Relaxed structures: I4/mcm CuAl2(101) on Fm-3m NdTe(100)

6 cells of CuAl2(101) on 7 of NdTe(100), with [11-1] along [01-3]; the film is strained by +4.0% and −1.9% in the plane and −0.7% along its normal. The learned potential PET-MAD placed the film on the substrate, for up to three pairs of terminations. DFT then relaxed up to 6 Å on each side of the interface, with the rest of the substrate held and the rest of the film rigid, and the same atoms of each slab alone.

The interface (84 Al, 42 Cu, 28 Nd and 28 Te atoms), relaxed in r2SCAN+rVV10:
182
Lattice="4.4823 8.9645 0 -13.4468 4.4823 0 0 0 38.4" pbc="T T F"
Te -13.443 4.481 6.902
Te -8.961 4.481 6.902
Te -4.478 4.481 6.902
Te 0.004 4.481 6.902
Te -8.961 8.964 6.902
Te -4.478 8.964 6.902
Te 0.004 8.964 6.902
Nd -6.719 2.242 7.356
Nd -2.237 2.242 7.356
Nd -11.201 6.724 7.356
Nd -6.719 6.724 7.356
Nd -2.237 6.724 7.356
Nd 2.246 6.724 7.356
Nd -6.719 11.206 7.356
Nd -8.964 4.479 10.269
Nd -4.482 4.479 10.269
Nd 0 4.479 10.269
Nd -8.964 8.961 10.269
Nd -4.482 8.961 10.269
Nd 0 8.961 10.269
Nd -8.964 13.443 10.269
Te -2.24 2.238 10.45
Te -11.204 6.72 10.45
Te -6.722 6.72 10.45
Te -2.24 6.72 10.45
Te 2.242 6.72 10.45
Te -6.722 11.202 10.45
Te -2.24 11.202 10.45
Nd -2.268 6.739 13.543
Nd 2.246 6.728 13.534
Te -0.008 0.008 13.569
Nd -6.722 2.246 13.564
Nd -2.24 2.239 13.567
Te -8.969 4.498 13.566
Te -4.481 4.481 13.612
Te -0.019 4.505 13.645
Nd -11.229 6.741 13.58
Nd -6.706 6.735 13.58
Te -8.964 8.965 13.643
Te -4.492 8.989 13.63
Te -0.005 8.963 13.621
Nd -6.744 11.223 13.586
Te -2.197 2.203 16.704
Te -6.716 2.252 16.691
Te -6.647 6.683 16.732
Te 2.254 6.747 16.66
Te -11.229 6.782 16.7
Te -2.304 6.849 16.686
Te -6.773 11.332 16.731
Nd -8.947 4.528 16.891
Nd -0.13 4.55 17.273
Nd -8.893 9.035 17.334
Nd 0.064 9.012 17.34
Nd -4.554 9.025 17.574
Nd -4.356 4.452 17.85
Nd -0.093 0.095 18.271
Al 2.437 7.005 19.704
Al -2.806 6.501 19.845
Al -6.935 8.844 19.832
Al -5.039 1.957 19.854
Cu -7.526 2.547 19.938
Al 0.383 2.857 19.855
Al -9.209 4.319 19.937
Cu -1.645 4.302 19.965
Cu -11.225 5.61 20.047
Cu -8.991 10.203 20.039
Cu -5.185 7.004 20.052
Cu 0.802 8.742 20.094
Al 0.053 6.106 20.345
Al -2.128 1.793 20.412
Al -9.504 7.65 20.445
Al -5.998 4.593 20.451
Al -3.496 9.1 20.53
Al -7.261 12.077 20.559
Al -3.59 3.837 21.545
Al 0.208 0.762 21.618
Al 2.434 5.199 21.643
Al -7.278 6.696 21.631
Al -1.199 8.232 21.612
Al -5.024 11.119 21.613
Cu -11.562 7.226 21.879
Cu -5.572 8.632 21.928
Cu -9.372 11.72 21.912
Cu -7.862 4.138 21.985
Cu -1.827 5.715 22.003
Cu 0.45 10.205 22.008
Al -0.441 3.692 22.306
Al -7.886 9.668 22.29
Al -1.91 11.091 22.253
Al -10.157 5.181 22.358
Al -4.161 6.631 22.393
Al 1.799 8.163 22.391
Al -2.022 1.811 23.447
Al -5.804 4.699 23.413
Al 0.202 6.237 23.438
Al -9.498 7.74 23.401
Al -3.531 9.212 23.425
Al -7.294 12.203 23.452
Cu -4.356 2.701 23.841
Cu 1.628 4.192 23.819
Cu -8.097 5.676 23.829
Cu 3.866 8.701 23.814
Cu -5.858 10.143 23.819
Cu -2.098 7.183 23.851
Al -8.611 3.116 24.141
Al -2.638 4.639 24.138
Al -12.335 6.163 24.12
Al -6.37 7.62 24.131
Al -0.392 9.133 24.144
Al -10.101 10.646 24.137
Al -6.357 2.24 25.349
Al -0.38 3.734 25.349
Al -10.092 5.228 25.349
Al -4.115 6.722 25.349
Al 1.861 8.216 25.349
Al -7.851 9.711 25.349
Cu -0.901 1.202 25.668
Cu -4.636 4.19 25.668
Cu 1.34 5.684 25.668
Cu -8.372 7.178 25.668
Cu -2.395 8.672 25.668
Cu -6.131 11.661 25.668
Al -3.229 2.127 26.051
Al -6.964 5.115 26.051
Al -0.988 6.609 26.051
Al -10.699 8.103 26.051
Al -4.723 9.597 26.051
Al -8.458 12.585 26.051
Al -8.586 3.227 27.139
Al -2.61 4.721 27.139
Al -12.321 6.215 27.139
Al -6.345 7.709 27.139
Al -0.369 9.203 27.139
Al -10.08 10.697 27.139
Cu -1.177 2.693 27.513
Cu -10.889 4.187 27.513
Cu -4.912 5.681 27.513
Cu 1.064 7.175 27.513
Cu -8.648 8.669 27.513
Cu -2.671 10.163 27.513
Al -5.438 3.129 27.842
Al 0.538 4.623 27.842
Al -9.173 6.117 27.842
Al -3.197 7.611 27.842
Al 2.779 9.105 27.842
Al -6.932 10.599 27.842
Al -3.154 2.245 29.02
Al -6.889 5.233 29.02
Al -0.913 6.728 29.02
Al -10.624 8.222 29.02
Al -4.648 9.716 29.02
Al -8.383 12.704 29.02
Cu -7.447 2.732 29.363
Cu -1.471 4.226 29.363
Cu -11.182 5.72 29.363
Cu -5.206 7.214 29.363
Cu 0.771 8.708 29.363
Cu -8.941 10.203 29.363
Al -0.012 2.254 29.743
Al -9.724 3.748 29.743
Al -3.748 5.242 29.743
Al 2.229 6.736 29.743
Al -7.483 8.23 29.743
Al -1.507 9.724 29.743
Al -5.425 3.326 30.805
Al 0.551 4.82 30.805
Al -9.16 6.314 30.805
Al -3.184 7.808 30.805
Al 2.793 9.303 30.805
Al -6.919 10.797 30.805
Cu -7.709 4.293 31.265
Cu -1.733 5.787 31.265
Cu -11.444 7.281 31.265
Cu -5.468 8.775 31.265
Cu 0.508 10.27 31.265
Cu -9.203 11.764 31.265
Al -2.692 3.415 31.484
Al -12.404 4.909 31.484
Al -6.428 6.403 31.484
Al -0.451 7.897 31.484
Al -10.163 9.391 31.484
Al -4.186 10.885 31.484

The strained slab of I4/mcm CuAl2(101) alone (84 Al and 42 Cu atoms), relaxed in r2SCAN+rVV10:
126
Lattice="4.4823 8.9645 0 -13.4468 4.4823 0 0 0 25.6" pbc="T T F"
Al 0.46 2.912 6.944
Al -9.251 4.407 6.944
Al -3.276 5.9 6.944
Al 2.701 7.394 6.944
Al -7.01 8.889 6.944
Al -1.034 10.382 6.944
Cu -7.499 2.726 7.229
Cu -1.522 4.22 7.23
Cu -11.234 5.714 7.229
Cu -5.258 7.208 7.229
Cu 0.719 8.702 7.229
Cu -8.993 10.196 7.23
Al -2.094 1.698 7.563
Al -5.83 4.686 7.563
Al 0.147 6.181 7.563
Al -9.565 7.675 7.563
Al -3.588 9.169 7.563
Al -7.323 12.157 7.563
Al 0.201 0.783 8.732
Al -3.534 3.772 8.732
Al 2.442 5.266 8.732
Al -7.269 6.76 8.732
Al -1.293 8.254 8.732
Al -5.028 11.242 8.732
Cu -7.83 4.284 9.085
Cu -1.853 5.778 9.084
Cu -11.565 7.272 9.084
Cu -5.589 8.766 9.084
Cu 0.388 10.26 9.084
Cu -9.324 11.754 9.084
Al -6.406 2.255 9.475
Al -0.43 3.749 9.475
Al -10.141 5.243 9.475
Al -4.165 6.737 9.475
Al 1.811 8.231 9.475
Al -7.9 9.725 9.475
Al -2.052 1.824 10.549
Al -5.787 4.812 10.549
Al 0.189 6.306 10.549
Al -9.522 7.801 10.549
Al -3.546 9.295 10.549
Al -7.281 12.283 10.549
Cu -4.35 2.786 10.955
Cu 1.627 4.28 10.955
Cu -8.085 5.774 10.955
Cu -2.109 7.268 10.955
Cu 3.868 8.762 10.955
Cu -5.844 10.257 10.955
Al -8.603 3.238 11.255
Al -2.626 4.732 11.255
Al -12.338 6.226 11.255
Al -6.362 7.721 11.255
Al -0.385 9.215 11.255
Al -10.097 10.709 11.255
Al -6.348 2.346 12.467
Al -0.372 3.84 12.467
Al -10.083 5.334 12.467
Al -4.107 6.828 12.467
Al 1.869 8.322 12.467
Al -7.842 9.816 12.467
Cu -0.893 1.308 12.786
Cu -4.628 4.296 12.786
Cu 1.349 5.79 12.786
Cu -8.363 7.284 12.786
Cu -2.387 8.778 12.786
Cu -6.122 11.766 12.786
Al -3.22 2.232 13.169
Al -6.955 5.221 13.169
Al -0.979 6.715 13.169
Al -10.69 8.209 13.169
Al -4.714 9.703 13.169
Al -8.449 12.691 13.169
Al -8.577 3.332 14.257
Al -2.601 4.827 14.257
Al -12.313 6.321 14.257
Al -6.336 7.815 14.257
Al -0.36 9.309 14.257
Al -10.071 10.803 14.257
Cu -1.168 2.799 14.631
Cu -10.88 4.293 14.631
Cu -4.904 5.787 14.631
Cu 1.073 7.281 14.631
Cu -8.639 8.775 14.631
Cu -2.662 10.269 14.631
Al -5.429 3.235 14.96
Al 0.547 4.729 14.96
Al -9.165 6.223 14.96
Al -3.188 7.717 14.96
Al 2.788 9.211 14.96
Al -6.923 10.705 14.96
Al -3.145 2.351 16.138
Al -6.881 5.339 16.138
Al -0.904 6.833 16.138
Al -10.616 8.327 16.138
Al -4.639 9.821 16.138
Al -8.375 12.81 16.138
Cu -7.438 2.838 16.481
Cu -1.462 4.332 16.481
Cu -11.173 5.826 16.481
Cu -5.197 7.32 16.481
Cu 0.779 8.814 16.481
Cu -8.932 10.308 16.481
Al -0.004 2.36 16.861
Al -9.715 3.854 16.861
Al -3.739 5.348 16.861
Al 2.237 6.842 16.861
Al -7.474 8.336 16.861
Al -1.498 9.83 16.861
Al -5.416 3.432 17.923
Al 0.56 4.926 17.923
Al -9.151 6.42 17.923
Al -3.175 7.914 17.923
Al 2.801 9.408 17.923
Al -6.91 10.902 17.923
Cu -3.965 1.411 18.383
Cu -7.7 4.399 18.383
Cu -1.724 5.893 18.383
Cu -11.436 7.387 18.383
Cu -5.459 8.881 18.383
Cu -9.195 11.87 18.383
Al -2.684 3.52 18.602
Al -12.395 5.014 18.602
Al -6.419 6.508 18.602
Al -0.443 8.003 18.602
Al -10.154 9.497 18.602
Al -4.178 10.991 18.602
